Relaxed crystal structures

Ag3Au2 (C2/m), relaxed in r2SCAN+rVV10:
{"group": "C2/m", "cell": {"a": 9.117, "b": 4.086, "c": 6.43, "beta": 134.69}, "sites": [["Ag", "2a", 0, 0, 0], ["Ag", "4i", 0.4003, 0, 0.1998], ["Au", "4i", 0.2, 0, 0.6011]]}

Ag6Au7 (R-3m), relaxed in r2SCAN+rVV10:
{"group": "R-3m", "cell": {"a": 5.453, "c": 27.615}, "sites": [["Ag", "6c", 0, 0, 0.1668], ["Ag", "6c", 0, 0, 0.3455], ["Ag", "6c", 0, 0, 0.4504], ["Au", "3a", 0, 0, 0], ["Au", "18h", 0.1651, 0.8349, 0.7474]]}

Ag6Au7 (C2/m), no spin, relaxed in r2SCAN+rVV10:
{"group": "C2/m", "cell": {"a": 9.249, "b": 5.533, "c": 9.475, "beta": 103.65}, "sites": [["Ag", "4i", 0.2112, 1, 0.5], ["Ag", "4i", 0.3545, 1, 0.0444], ["Ag", "4i", 0.4631, 1, 0.3516], ["Au", "2a", 0, 1, 0], ["Au", "4i", 0.0572, 1, 0.7212], ["Au", "8j", 0.182, 0.2522, 0.2271]]}

Ag6Au5 (C2/m), relaxed in r2SCAN+rVV10:
{"group": "C2/m", "cell": {"a": 8.256, "b": 10.84, "c": 4.765, "beta": 113.99}, "sites": [["Ag", "4i", 0.3149, 0, 0.8625], ["Ag", "8j", 0.1866, 0.3606, 0.6371], ["Au", "2a", 0, 0, 0], ["Au", "4g", 0, 0.2746, 0], ["Au", "4h", 0, 0.1345, 0.5]]}

Ag8Au (I4/mmm), relaxed in r2SCAN+rVV10:
{"group": "I4/mmm", "cell": {"a": 8.642, "c": 4.085}, "sites": [["Ag", "8h", 0.3331, 0.3331, 0], ["Ag", "8i", 0.3337, 0, 0], ["Au", "2a", 0, 0, 0]]}

Ag3Au (Pm-3m), relaxed in r2SCAN+rVV10:
{"group": "Pm-3m", "cell": {"a": 4.08}, "sites": [["Ag", "3c", 0, 0.5, 0.5], ["Au", "1a", 0, 0, 0]]}

AgAu (R-3m), relaxed in r2SCAN+rVV10:
{"group": "R-3m", "cell": {"a": 2.889, "c": 14.157}, "sites": [["Ag", "3a", 0, 0, 0], ["Au", "3b", 0, 0, 0.5]]}

Ag3Au4 (Immm), relaxed in r2SCAN+rVV10:
{"group": "Immm", "cell": {"a": 2.867, "b": 4.131, "c": 20.183}, "sites": [["Ag", "2a", 0, 0, 0], ["Ag", "4i", 0, 0, 0.1428], ["Au", "4i", 0, 0, 0.2863], ["Au", "4i", 0, 0, 0.4288]]}

Ag2Au3 (P4/m), relaxed in r2SCAN+rVV10:
{"group": "P4/m", "cell": {"a": 6.418, "c": 4.141}, "sites": [["Ag", "4j", 0.2002, 0.4005, 0], ["Au", "1a", 0, 0, 0], ["Au", "1d", 0.5, 0.5, 0.5], ["Au", "4k", 0.1006, 0.699, 0.5]]}

Ag3Au5 (Cmmm), relaxed in r2SCAN+rVV10:
{"group": "Cmmm", "cell": {"a": 7.959, "b": 8.41, "c": 4.084}, "sites": [["Ag", "2a", 0, 0, 0], ["Ag", "4h", 0.2495, 0, 0.5], ["Au", "2b", 0.5, 0, 0], ["Au", "4e", 0.25, 0.25, 0], ["Au", "4j", 0, 0.2485, 0.5]]}

AgAu3 (Pm-3m), relaxed in r2SCAN+rVV10:
{"group": "Pm-3m", "cell": {"a": 4.091}, "sites": [["Ag", "1a", 0, 0, 0], ["Au", "3c", 0, 0.5, 0.5]]}
